Relaxed structures from a DFT study of the reaction Si2H5* → SiH2* + SiH3* (decomposition of an adsorbed fragment; the group's SiH3 moves to a surface Si atom that is three or more bonds from its site, and its Si atom bonds to a surface Si atom that is two bonds from its site) at the two atoms of one dimer (Si-Si2H5 and Si-H) on otherwise clean Si(001)-2×1

They can include metastable forms and reference structures, such as a clean host or a free molecule. Learned potentials proposed many of the starting structures, and made any amorphous part.

A slab (H38Si114), relaxed in r2SCAN+rVV10 with the first 64 atoms held:
152
Lattice="15.3748 0 0 0 15.3748 0 0 0 25" pbc="T T F"
H 1.922 0.789 6
H 5.766 0.789 6
H 9.609 0.789 6
H 13.453 0.789 6
H 1.922 3.055 6
H 5.766 3.055 6
H 9.609 3.055 6
H 13.453 3.055 6
H 1.922 4.633 6
H 5.766 4.633 6
H 9.609 4.633 6
H 13.453 4.633 6
H 1.922 6.899 6
H 5.766 6.899 6
H 9.609 6.899 6
H 13.453 6.899 6
H 1.922 8.476 6
H 5.766 8.476 6
H 9.609 8.476 6
H 13.453 8.476 6
H 1.922 10.742 6
H 5.766 10.742 6
H 9.609 10.742 6
H 13.453 10.742 6
H 1.922 12.32 6
H 5.766 12.32 6
H 9.609 12.32 6
H 13.453 12.32 6
H 1.922 14.586 6
H 5.766 14.586 6
H 9.609 14.586 6
H 13.453 14.586 6
Si 1.922 1.922 6.968
Si 5.766 1.922 6.968
Si 9.609 1.922 6.968
Si 13.453 1.922 6.968
Si 1.922 5.766 6.968
Si 5.766 5.766 6.968
Si 9.609 5.766 6.968
Si 13.453 5.766 6.968
Si 1.922 9.609 6.968
Si 5.766 9.609 6.968
Si 9.609 9.609 6.968
Si 13.453 9.609 6.968
Si 1.922 13.453 6.968
Si 5.766 13.453 6.968
Si 9.609 13.453 6.968
Si 13.453 13.453 6.968
Si 0 1.922 8.327
Si 3.844 1.922 8.327
Si 7.687 1.922 8.327
Si 11.531 1.922 8.327
Si 0 5.766 8.327
Si 3.844 5.766 8.327
Si 7.687 5.766 8.327
Si 11.531 5.766 8.327
Si 0 9.609 8.327
Si 3.844 9.609 8.327
Si 7.687 9.609 8.327
Si 11.531 9.609 8.327
Si 0 13.453 8.327
Si 3.844 13.453 8.327
Si 7.687 13.453 8.327
Si 11.531 13.453 8.327
Si 15.311 -0.001 9.68
Si 3.903 3.845 9.686
Si 7.662 3.846 9.69
Si 15.345 3.845 9.69
Si 11.56 3.852 9.703
Si 3.861 7.681 9.674
Si 7.641 7.683 9.68
Si 11.575 7.674 9.665
Si 15.328 7.685 9.673
Si 3.9 11.539 9.669
Si 7.67 11.536 9.677
Si 11.605 11.543 9.667
Si 15.363 11.534 9.684
Si 3.871 15.372 9.695
Si 7.636 15.372 9.701
Si 11.522 15.367 9.707
Si 1.891 0.001 10.938
Si 1.944 3.843 10.94
Si 9.62 7.648 10.913
Si 1.901 7.688 10.939
Si 1.956 11.534 10.94
Si 9.652 11.567 10.91
Si 9.602 3.87 10.99
Si 9.567 15.353 11.018
Si 13.459 3.85 11.147
Si 5.737 7.669 11.115
Si 13.448 7.682 11.12
Si 13.484 11.535 11.133
Si 5.778 11.553 11.114
Si 13.421 15.372 11.134
Si 5.788 3.845 11.153
Si 5.75 15.367 11.167
Si 9.715 9.609 12.115
Si 1.915 1.921 12.268
Si 9.56 1.938 12.298
Si 1.914 5.766 12.267
Si 9.564 5.796 12.332
Si 1.945 9.61 12.266
Si 1.916 13.456 12.267
Si 9.544 13.405 12.354
Si 13.454 1.916 12.542
Si 5.746 9.611 12.46
Si 13.495 9.604 12.517
Si 13.458 13.453 12.548
Si 5.764 1.923 12.566
Si 5.762 5.775 12.564
Si 13.445 5.778 12.551
Si 5.772 13.437 12.584
Si 7.866 9.607 13.463
Si 11.452 9.598 13.702
Si 0.1 1.812 13.803
Si 7.785 1.883 13.828
Si 3.729 2.028 13.804
Si 11.421 1.963 13.785
Si 3.729 5.656 13.798
Si 11.406 5.795 13.795
Si 0.1 5.883 13.802
Si 0.128 9.501 13.791
Si 3.767 9.717 13.798
Si 3.729 13.345 13.802
Si 11.432 13.394 13.813
Si 0.105 13.563 13.808
Si 7.758 5.839 13.879
Si 7.764 13.417 13.927
Si 2.847 -0.001 14.541
Si 0.976 3.848 14.532
Si 2.866 7.692 14.531
Si 0.997 11.532 14.533
Si 10.467 15.364 14.575
Si 10.742 11.455 14.923
Si 8.341 3.852 15.035
Si 10.738 3.871 14.958
Si 10.789 7.743 14.975
Si 8.389 7.889 14.981
Si 8.355 11.329 14.987
Si 8.259 15.367 15.203
Si 0.621 0.001 15.269
Si 3.196 3.844 15.257
Si 0.641 7.694 15.261
Si 3.221 11.528 15.257
H 11.337 7.79 16.362
H 6.121 9.591 16.387
Si 7.612 9.595 16.486
Si 7.585 3.891 17.246
H 6.102 3.795 17.265
H 7.99 5.182 17.866
H 7.982 9.59 17.93
H 8.163 2.773 18.032

A slab (H38Si114), relaxed in r2SCAN+rVV10 with the first 64 atoms held:
152
Lattice="15.3748 0 0 0 15.3748 0 0 0 25" pbc="T T F"
H 1.922 0.789 6
H 5.766 0.789 6
H 9.609 0.789 6
H 13.453 0.789 6
H 1.922 3.055 6
H 5.766 3.055 6
H 9.609 3.055 6
H 13.453 3.055 6
H 1.922 4.633 6
H 5.766 4.633 6
H 9.609 4.633 6
H 13.453 4.633 6
H 1.922 6.899 6
H 5.766 6.899 6
H 9.609 6.899 6
H 13.453 6.899 6
H 1.922 8.476 6
H 5.766 8.476 6
H 9.609 8.476 6
H 13.453 8.476 6
H 1.922 10.742 6
H 5.766 10.742 6
H 9.609 10.742 6
H 13.453 10.742 6
H 1.922 12.32 6
H 5.766 12.32 6
H 9.609 12.32 6
H 13.453 12.32 6
H 1.922 14.586 6
H 5.766 14.586 6
H 9.609 14.586 6
H 13.453 14.586 6
Si 1.922 1.922 6.968
Si 5.766 1.922 6.968
Si 9.609 1.922 6.968
Si 13.453 1.922 6.968
Si 1.922 5.766 6.968
Si 5.766 5.766 6.968
Si 9.609 5.766 6.968
Si 13.453 5.766 6.968
Si 1.922 9.609 6.968
Si 5.766 9.609 6.968
Si 9.609 9.609 6.968
Si 13.453 9.609 6.968
Si 1.922 13.453 6.968
Si 5.766 13.453 6.968
Si 9.609 13.453 6.968
Si 13.453 13.453 6.968
Si 0 1.922 8.327
Si 3.844 1.922 8.327
Si 7.687 1.922 8.327
Si 11.531 1.922 8.327
Si 0 5.766 8.327
Si 3.844 5.766 8.327
Si 7.687 5.766 8.327
Si 11.531 5.766 8.327
Si 0 9.609 8.327
Si 3.844 9.609 8.327
Si 7.687 9.609 8.327
Si 11.531 9.609 8.327
Si 0 13.453 8.327
Si 3.844 13.453 8.327
Si 7.687 13.453 8.327
Si 11.531 13.453 8.327
Si 3.871 0.001 9.684
Si 7.636 0.01 9.7
Si 11.542 0.009 9.702
Si 0.001 3.84 9.681
Si 3.884 3.836 9.672
Si 7.648 3.84 9.674
Si 11.611 3.831 9.665
Si 3.847 7.694 9.678
Si 7.622 7.687 9.677
Si 11.58 7.701 9.667
Si 15.333 7.692 9.674
Si 3.892 11.528 9.692
Si 7.66 11.529 9.7
Si 11.569 11.523 9.709
Si 15.348 11.531 9.693
Si 15.324 15.372 9.675
Si 9.642 3.821 10.885
Si 9.608 7.742 10.892
Si 1.903 15.371 10.934
Si 9.584 0.032 11.002
Si 1.95 3.858 10.965
Si 1.893 7.689 10.955
Si 1.936 11.521 10.957
Si 9.609 11.516 10.997
Si 5.76 3.829 11.12
Si 13.494 3.839 11.12
Si 5.725 7.703 11.12
Si 13.454 7.707 11.123
Si 13.437 15.355 11.132
Si 5.747 0.002 11.155
Si 5.782 11.517 11.159
Si 13.466 11.517 11.159
Si 9.684 5.774 12.098
Si 1.92 1.913 12.256
Si 9.532 2 12.346
Si 1.957 5.774 12.293
Si 1.917 9.608 12.283
Si 9.582 9.578 12.341
Si 1.914 13.458 12.263
Si 9.59 13.461 12.312
Si 13.518 1.911 12.516
Si 5.69 5.766 12.477
Si 13.553 5.77 12.493
Si 5.743 1.926 12.567
Si 5.713 9.591 12.579
Si 13.46 9.598 12.58
Si 5.743 13.449 12.555
Si 13.467 13.447 12.563
Si 7.827 5.759 13.449
Si 11.498 5.819 13.647
Si 0.138 1.806 13.814
Si 11.502 1.883 13.788
Si 3.717 2.025 13.803
Si 3.723 5.75 13.83
Si 0.146 5.905 13.827
Si 0.114 9.468 13.833
Si 3.678 9.638 13.808
Si 11.401 9.616 13.821
Si 3.72 13.342 13.808
Si 11.434 13.332 13.827
Si 0.121 13.55 13.811
Si 7.762 13.541 13.825
Si 7.734 1.907 13.902
Si 7.723 9.477 13.881
Si 0.998 3.862 14.52
Si 10.591 3.872 14.488
Si 0.995 11.503 14.525
Si 10.45 15.318 14.55
Si 2.842 15.369 14.546
Si 8.658 11.509 14.582
Si 8.283 4.001 14.961
Si 8.414 7.45 14.974
Si 10.805 7.631 14.973
Si 3.089 7.698 15.024
Si 3.217 3.867 15.207
Si 3.213 11.505 15.219
Si 10.88 11.485 15.201
Si 8.252 0.011 15.255
Si 0.65 7.686 15.329
Si 0.619 15.364 15.28
H 6.153 5.696 16.35
H 11.35 7.517 16.357
Si 7.637 5.758 16.48
H 5.505 8.264 17.032
Si 4.071 7.865 17.145
H 8.001 5.725 17.924
H 4.008 6.574 17.88
H 3.372 8.904 17.944

A slab (H38Si114), relaxed in r2SCAN+rVV10 with the first 64 atoms held:
152
Lattice="15.3748 0 0 0 15.3748 0 0 0 25" pbc="T T F"
H 1.922 0.789 6
H 5.766 0.789 6
H 9.609 0.789 6
H 13.453 0.789 6
H 1.922 3.055 6
H 5.766 3.055 6
H 9.609 3.055 6
H 13.453 3.055 6
H 1.922 4.633 6
H 5.766 4.633 6
H 9.609 4.633 6
H 13.453 4.633 6
H 1.922 6.899 6
H 5.766 6.899 6
H 9.609 6.899 6
H 13.453 6.899 6
H 1.922 8.476 6
H 5.766 8.476 6
H 9.609 8.476 6
H 13.453 8.476 6
H 1.922 10.742 6
H 5.766 10.742 6
H 9.609 10.742 6
H 13.453 10.742 6
H 1.922 12.32 6
H 5.766 12.32 6
H 9.609 12.32 6
H 13.453 12.32 6
H 1.922 14.586 6
H 5.766 14.586 6
H 9.609 14.586 6
H 13.453 14.586 6
Si 1.922 1.922 6.968
Si 5.766 1.922 6.968
Si 9.609 1.922 6.968
Si 13.453 1.922 6.968
Si 1.922 5.766 6.968
Si 5.766 5.766 6.968
Si 9.609 5.766 6.968
Si 13.453 5.766 6.968
Si 1.922 9.609 6.968
Si 5.766 9.609 6.968
Si 9.609 9.609 6.968
Si 13.453 9.609 6.968
Si 1.922 13.453 6.968
Si 5.766 13.453 6.968
Si 9.609 13.453 6.968
Si 13.453 13.453 6.968
Si 0 1.922 8.327
Si 3.844 1.922 8.327
Si 7.687 1.922 8.327
Si 11.531 1.922 8.327
Si 0 5.766 8.327
Si 3.844 5.766 8.327
Si 7.687 5.766 8.327
Si 11.531 5.766 8.327
Si 0 9.609 8.327
Si 3.844 9.609 8.327
Si 7.687 9.609 8.327
Si 11.531 9.609 8.327
Si 0 13.453 8.327
Si 3.844 13.453 8.327
Si 7.687 13.453 8.327
Si 11.531 13.453 8.327
Si 15.324 0.003 9.676
Si 3.892 3.846 9.691
Si 7.659 3.846 9.701
Si 15.348 3.843 9.693
Si 11.569 3.852 9.709
Si 3.846 7.681 9.679
Si 7.622 7.688 9.678
Si 11.581 7.674 9.668
Si 15.334 7.683 9.674
Si 0.002 11.534 9.68
Si 3.884 11.539 9.671
Si 7.647 11.535 9.673
Si 11.612 11.544 9.664
Si 3.87 15.373 9.684
Si 7.635 15.364 9.699
Si 11.542 15.366 9.702
Si 1.902 0.004 10.935
Si 9.61 7.633 10.892
Si 9.642 11.555 10.883
Si 1.937 3.856 10.957
Si 9.609 3.861 10.997
Si 1.894 7.686 10.957
Si 1.951 11.516 10.964
Si 9.583 15.347 11
Si 13.437 0.019 11.133
Si 5.725 7.672 11.122
Si 13.455 7.667 11.124
Si 5.76 11.545 11.119
Si 13.494 11.534 11.12
Si 5.781 3.858 11.159
Si 13.465 3.858 11.159
Si 5.745 15.373 11.155
Si 9.682 9.603 12.097
Si 1.913 1.92 12.262
Si 9.589 1.917 12.311
Si 1.913 5.766 12.285
Si 9.581 5.797 12.342
Si 1.955 9.602 12.293
Si 9.527 13.378 12.34
Si 1.918 13.46 12.255
Si 5.687 9.609 12.478
Si 13.555 9.604 12.494
Si 13.516 13.462 12.516
Si 5.74 1.925 12.556
Si 13.467 1.927 12.564
Si 5.709 5.783 12.58
Si 13.461 5.776 12.581
Si 5.74 13.447 12.566
Si 7.826 9.613 13.448
Si 11.5 9.551 13.647
Si 0.122 1.825 13.812
Si 7.76 1.833 13.823
Si 3.717 2.036 13.809
Si 11.432 2.041 13.825
Si 3.675 5.739 13.809
Si 11.401 5.756 13.82
Si 0.114 5.906 13.836
Si 0.147 9.466 13.829
Si 3.72 9.625 13.83
Si 3.715 13.348 13.804
Si 11.495 13.487 13.781
Si 0.136 13.564 13.814
Si 7.72 5.896 13.879
Si 7.731 13.466 13.899
Si 2.843 0.005 14.544
Si 10.446 0.055 14.547
Si 0.992 3.872 14.531
Si 0.994 11.51 14.524
Si 10.587 11.496 14.484
Si 8.655 3.865 14.582
Si 3.082 7.679 15.022
Si 10.804 7.74 14.973
Si 8.413 7.923 14.973
Si 8.279 11.372 14.961
Si 3.213 3.872 15.223
Si 10.878 3.888 15.199
Si 3.216 11.508 15.211
Si 0.621 0.008 15.277
Si 0.644 7.688 15.336
Si 8.249 15.362 15.251
H 6.149 9.672 16.348
H 11.35 7.855 16.356
Si 7.633 9.614 16.479
H 5.5 7.093 17.015
Si 4.068 7.498 17.14
H 3.368 6.454 17.931
H 4.016 8.78 17.891
H 7.996 9.648 17.923

A slab (H38Si114), relaxed in r2SCAN+rVV10 with the first 64 atoms held:
152
Lattice="15.3748 0 0 0 15.3748 0 0 0 25" pbc="T T F"
H 1.922 0.789 6
H 5.766 0.789 6
H 9.609 0.789 6
H 13.453 0.789 6
H 1.922 3.055 6
H 5.766 3.055 6
H 9.609 3.055 6
H 13.453 3.055 6
H 1.922 4.633 6
H 5.766 4.633 6
H 9.609 4.633 6
H 13.453 4.633 6
H 1.922 6.899 6
H 5.766 6.899 6
H 9.609 6.899 6
H 13.453 6.899 6
H 1.922 8.476 6
H 5.766 8.476 6
H 9.609 8.476 6
H 13.453 8.476 6
H 1.922 10.742 6
H 5.766 10.742 6
H 9.609 10.742 6
H 13.453 10.742 6
H 1.922 12.32 6
H 5.766 12.32 6
H 9.609 12.32 6
H 13.453 12.32 6
H 1.922 14.586 6
H 5.766 14.586 6
H 9.609 14.586 6
H 13.453 14.586 6
Si 1.922 1.922 6.968
Si 5.766 1.922 6.968
Si 9.609 1.922 6.968
Si 13.453 1.922 6.968
Si 1.922 5.766 6.968
Si 5.766 5.766 6.968
Si 9.609 5.766 6.968
Si 13.453 5.766 6.968
Si 1.922 9.609 6.968
Si 5.766 9.609 6.968
Si 9.609 9.609 6.968
Si 13.453 9.609 6.968
Si 1.922 13.453 6.968
Si 5.766 13.453 6.968
Si 9.609 13.453 6.968
Si 13.453 13.453 6.968
Si 0 1.922 8.327
Si 3.844 1.922 8.327
Si 7.687 1.922 8.327
Si 11.531 1.922 8.327
Si 0 5.766 8.327
Si 3.844 5.766 8.327
Si 7.687 5.766 8.327
Si 11.531 5.766 8.327
Si 0 9.609 8.327
Si 3.844 9.609 8.327
Si 7.687 9.609 8.327
Si 11.531 9.609 8.327
Si 0 13.453 8.327
Si 3.844 13.453 8.327
Si 7.687 13.453 8.327
Si 11.531 13.453 8.327
Si 15.315 -0.001 9.678
Si 3.906 3.845 9.686
Si 7.667 3.844 9.695
Si 15.346 3.844 9.69
Si 11.556 3.851 9.707
Si 3.859 7.681 9.671
Si 7.635 7.683 9.673
Si 11.573 7.674 9.664
Si 15.329 7.686 9.671
Si 3.901 11.539 9.668
Si 7.675 11.537 9.682
Si 11.601 11.545 9.671
Si 15.364 11.534 9.684
Si 3.875 15.372 9.693
Si 7.641 15.371 9.698
Si 11.521 15.367 9.709
Si 1.895 0.002 10.935
Si 1.947 3.843 10.939
Si 9.614 7.646 10.906
Si 1.901 7.688 10.938
Si 1.958 11.535 10.94
Si 9.653 11.578 10.927
Si 9.603 3.857 11.008
Si 9.569 15.353 11.028
Si 13.425 -0.001 11.131
Si 13.46 3.848 11.146
Si 5.733 7.669 11.11
Si 13.45 7.684 11.114
Si 13.484 11.539 11.131
Si 5.779 11.557 11.115
Si 5.79 3.843 11.155
Si 5.753 15.368 11.163
Si 9.709 9.607 12.109
Si 1.92 1.921 12.266
Si 9.56 1.928 12.332
Si 1.915 5.766 12.265
Si 9.557 5.797 12.33
Si 1.946 9.61 12.264
Si 1.921 13.458 12.266
Si 9.545 13.41 12.387
Si 13.467 1.915 12.541
Si 13.453 5.78 12.542
Si 5.742 9.61 12.453
Si 13.502 9.605 12.508
Si 13.471 13.457 12.545
Si 5.768 1.92 12.568
Si 5.761 5.777 12.56
Si 5.777 13.441 12.584
Si 7.858 9.604 13.457
Si 11.459 9.593 13.687
Si 0.109 1.809 13.805
Si 7.775 1.85 13.842
Si 11.448 1.945 13.802
Si 3.733 2.028 13.803
Si 3.73 5.656 13.797
Si 11.415 5.807 13.78
Si 0.103 5.883 13.802
Si 0.129 9.501 13.791
Si 3.768 9.715 13.796
Si 3.734 13.347 13.801
Si 11.458 13.419 13.827
Si 0.114 13.568 13.809
Si 7.753 5.844 13.877
Si 7.755 13.45 13.936
Si 2.848 -0.001 14.541
Si 0.979 3.848 14.532
Si 2.865 7.692 14.529
Si 0.998 11.533 14.531
Si 10.485 15.367 14.631
Si 10.713 11.469 14.827
Si 10.713 3.868 14.862
Si 8.332 3.844 15.016
Si 10.789 7.747 14.973
Si 8.39 7.894 14.978
Si 8.341 11.344 14.968
Si 0.625 0.003 15.278
Si 3.201 3.845 15.256
Si 0.641 7.695 15.26
Si 3.222 11.528 15.252
Si 8.246 15.368 15.256
H 11.338 7.793 16.36
H 6.138 9.605 16.398
Si 7.629 9.608 16.483
Si 7.645 3.901 17.25
H 6.164 3.782 17.312
H 8.047 5.207 17.84
H 8.014 9.61 17.923
H 8.264 2.803 18.031

A slab (H38Si114), relaxed in r2SCAN+rVV10 with the first 64 atoms held:
152
Lattice="15.3748 0 0 0 15.3748 0 0 0 25" pbc="T T F"
H 1.922 0.789 6
H 5.766 0.789 6
H 9.609 0.789 6
H 13.453 0.789 6
H 1.922 3.055 6
H 5.766 3.055 6
H 9.609 3.055 6
H 13.453 3.055 6
H 1.922 4.633 6
H 5.766 4.633 6
H 9.609 4.633 6
H 13.453 4.633 6
H 1.922 6.899 6
H 5.766 6.899 6
H 9.609 6.899 6
H 13.453 6.899 6
H 1.922 8.476 6
H 5.766 8.476 6
H 9.609 8.476 6
H 13.453 8.476 6
H 1.922 10.742 6
H 5.766 10.742 6
H 9.609 10.742 6
H 13.453 10.742 6
H 1.922 12.32 6
H 5.766 12.32 6
H 9.609 12.32 6
H 13.453 12.32 6
H 1.922 14.586 6
H 5.766 14.586 6
H 9.609 14.586 6
H 13.453 14.586 6
Si 1.922 1.922 6.968
Si 5.766 1.922 6.968
Si 9.609 1.922 6.968
Si 13.453 1.922 6.968
Si 1.922 5.766 6.968
Si 5.766 5.766 6.968
Si 9.609 5.766 6.968
Si 13.453 5.766 6.968
Si 1.922 9.609 6.968
Si 5.766 9.609 6.968
Si 9.609 9.609 6.968
Si 13.453 9.609 6.968
Si 1.922 13.453 6.968
Si 5.766 13.453 6.968
Si 9.609 13.453 6.968
Si 13.453 13.453 6.968
Si 0 1.922 8.327
Si 3.844 1.922 8.327
Si 7.687 1.922 8.327
Si 11.531 1.922 8.327
Si 0 5.766 8.327
Si 3.844 5.766 8.327
Si 7.687 5.766 8.327
Si 11.531 5.766 8.327
Si 0 9.609 8.327
Si 3.844 9.609 8.327
Si 7.687 9.609 8.327
Si 11.531 9.609 8.327
Si 0 13.453 8.327
Si 3.844 13.453 8.327
Si 7.687 13.453 8.327
Si 11.531 13.453 8.327
Si 15.312 -0.001 9.68
Si 3.904 3.845 9.686
Si 7.662 3.846 9.691
Si 15.345 3.845 9.69
Si 11.56 3.852 9.703
Si 3.861 7.681 9.674
Si 7.64 7.683 9.679
Si 11.575 7.674 9.665
Si 15.328 7.685 9.673
Si 3.9 11.539 9.669
Si 7.671 11.536 9.678
Si 11.605 11.543 9.667
Si 15.363 11.534 9.684
Si 3.872 15.372 9.695
Si 7.635 15.372 9.7
Si 11.522 15.367 9.706
Si 1.892 0.002 10.938
Si 1.945 3.844 10.94
Si 9.621 7.647 10.913
Si 1.901 7.688 10.939
Si 1.957 11.534 10.94
Si 9.652 11.567 10.911
Si 9.602 3.87 10.991
Si 9.568 15.354 11.018
Si 13.459 3.85 11.148
Si 5.737 7.669 11.115
Si 13.448 7.682 11.12
Si 13.484 11.535 11.133
Si 5.778 11.553 11.114
Si 13.421 15.372 11.133
Si 5.788 3.845 11.153
Si 5.75 15.367 11.166
Si 9.715 9.608 12.115
Si 1.915 1.922 12.267
Si 9.561 1.937 12.299
Si 1.914 5.767 12.267
Si 9.564 5.796 12.333
Si 1.945 9.611 12.265
Si 1.917 13.457 12.267
Si 9.545 13.406 12.355
Si 13.455 1.916 12.542
Si 5.746 9.611 12.459
Si 13.495 9.604 12.517
Si 13.458 13.453 12.547
Si 5.766 1.922 12.566
Si 5.763 5.775 12.563
Si 13.445 5.778 12.552
Si 5.774 13.437 12.584
Si 7.865 9.607 13.463
Si 11.451 9.597 13.702
Si 0.101 1.812 13.804
Si 7.786 1.881 13.83
Si 3.73 2.027 13.803
Si 11.422 1.961 13.786
Si 3.73 5.655 13.798
Si 11.406 5.794 13.797
Si 0.1 5.882 13.803
Si 0.128 9.5 13.792
Si 3.768 9.716 13.798
Si 3.73 13.344 13.802
Si 11.434 13.394 13.814
Si 0.106 13.562 13.808
Si 7.758 5.839 13.88
Si 7.765 13.42 13.928
Si 0.976 3.847 14.533
Si 2.867 7.691 14.529
Si 0.996 11.531 14.533
Si 2.847 15.372 14.54
Si 10.465 15.363 14.576
Si 10.743 11.455 14.922
Si 8.341 3.851 15.035
Si 10.738 3.87 14.956
Si 10.788 7.742 14.976
Si 8.389 7.89 14.981
Si 8.355 11.33 14.986
Si 8.256 15.367 15.211
Si 0.622 0.001 15.268
Si 3.198 3.843 15.256
Si 0.643 7.694 15.261
Si 3.221 11.527 15.257
H 11.336 7.791 16.363
H 6.123 9.592 16.389
Si 7.613 9.597 16.486
H 6.13 3.773 17.301
Si 7.612 3.892 17.255
H 8.007 5.193 17.858
H 7.986 9.591 17.93
H 8.221 2.789 18.038

A slab (H38Si114), relaxed in r2SCAN+rVV10 with the first 64 atoms held:
152
Lattice="15.3748 0 0 0 15.3748 0 0 0 25" pbc="T T F"
H 1.922 0.789 6
H 5.766 0.789 6
H 9.609 0.789 6
H 13.453 0.789 6
H 1.922 3.055 6
H 5.766 3.055 6
H 9.609 3.055 6
H 13.453 3.055 6
H 1.922 4.633 6
H 5.766 4.633 6
H 9.609 4.633 6
H 13.453 4.633 6
H 1.922 6.899 6
H 5.766 6.899 6
H 9.609 6.899 6
H 13.453 6.899 6
H 1.922 8.476 6
H 5.766 8.476 6
H 9.609 8.476 6
H 13.453 8.476 6
H 1.922 10.742 6
H 5.766 10.742 6
H 9.609 10.742 6
H 13.453 10.742 6
H 1.922 12.32 6
H 5.766 12.32 6
H 9.609 12.32 6
H 13.453 12.32 6
H 1.922 14.586 6
H 5.766 14.586 6
H 9.609 14.586 6
H 13.453 14.586 6
Si 1.922 1.922 6.968
Si 5.766 1.922 6.968
Si 9.609 1.922 6.968
Si 13.453 1.922 6.968
Si 1.922 5.766 6.968
Si 5.766 5.766 6.968
Si 9.609 5.766 6.968
Si 13.453 5.766 6.968
Si 1.922 9.609 6.968
Si 5.766 9.609 6.968
Si 9.609 9.609 6.968
Si 13.453 9.609 6.968
Si 1.922 13.453 6.968
Si 5.766 13.453 6.968
Si 9.609 13.453 6.968
Si 13.453 13.453 6.968
Si 0 1.922 8.327
Si 3.844 1.922 8.327
Si 7.687 1.922 8.327
Si 11.531 1.922 8.327
Si 0 5.766 8.327
Si 3.844 5.766 8.327
Si 7.687 5.766 8.327
Si 11.531 5.766 8.327
Si 0 9.609 8.327
Si 3.844 9.609 8.327
Si 7.687 9.609 8.327
Si 11.531 9.609 8.327
Si 0 13.453 8.327
Si 3.844 13.453 8.327
Si 7.687 13.453 8.327
Si 11.531 13.453 8.327
Si 15.307 0.001 9.684
Si 3.905 3.846 9.688
Si 7.669 3.847 9.694
Si 15.343 3.845 9.692
Si 11.566 3.852 9.706
Si 3.858 7.681 9.678
Si 7.634 7.685 9.675
Si 11.574 7.673 9.666
Si 15.321 7.684 9.678
Si 3.9 11.539 9.671
Si 7.668 11.535 9.674
Si 11.608 11.543 9.665
Si 15.365 11.533 9.683
Si 3.868 15.371 9.695
Si 7.629 15.371 9.695
Si 11.527 15.368 9.702
Si 1.889 0.001 10.94
Si 1.945 3.843 10.94
Si 1.896 7.687 10.942
Si 9.61 7.651 10.899
Si 1.957 11.533 10.942
Si 9.651 11.564 10.9
Si 9.61 3.867 10.998
Si 9.564 15.349 10.995
Si 13.418 0.005 11.143
Si 5.737 7.674 11.118
Si 13.442 7.675 11.132
Si 13.487 11.536 11.131
Si 5.78 11.553 11.117
Si 5.795 3.847 11.154
Si 13.462 3.849 11.159
Si 5.748 15.364 11.165
Si 9.717 9.606 12.105
Si 1.918 1.922 12.268
Si 9.59 1.919 12.296
Si 1.913 5.764 12.268
Si 9.591 5.805 12.333
Si 1.945 9.61 12.268
Si 9.546 13.41 12.328
Si 1.919 13.455 12.27
Si 5.751 9.615 12.469
Si 13.493 9.606 12.516
Si 13.455 13.453 12.545
Si 5.761 1.922 12.563
Si 13.438 1.921 12.565
Si 5.761 5.778 12.566
Si 13.429 5.772 12.574
Si 5.778 13.437 12.587
Si 7.879 9.619 13.467
Si 11.444 9.602 13.691
Si 0.102 1.816 13.803
Si 7.78 1.821 13.832
Si 3.73 2.028 13.809
Si 11.407 2.021 13.828
Si 3.728 5.657 13.801
Si 11.387 5.736 13.836
Si 0.098 5.878 13.805
Si 0.125 9.502 13.794
Si 3.767 9.718 13.802
Si 3.734 13.345 13.807
Si 11.417 13.391 13.786
Si 0.103 13.562 13.808
Si 7.754 5.892 13.893
Si 7.781 13.428 13.918
Si 0.986 3.848 14.536
Si 2.865 7.694 14.533
Si 0.996 11.532 14.536
Si 2.848 15.372 14.544
Si 10.491 0.005 14.569
Si 8.676 3.85 14.589
Si 10.83 7.733 14.969
Si 8.435 7.921 14.995
Si 8.386 11.342 14.983
Si 10.787 11.455 14.983
Si 10.893 3.867 15.229
Si 0.622 0.003 15.265
Si 3.209 3.845 15.265
Si 0.641 7.694 15.259
Si 3.222 11.529 15.261
Si 8.281 15.348 15.25
H 11.368 7.811 16.36
H 6.141 9.605 16.383
Si 7.63 9.622 16.493
H 13.223 11.204 16.975
Si 11.757 11.427 17.11
H 11.529 12.729 17.788
H 7.989 9.62 17.94
H 11.181 10.34 17.941
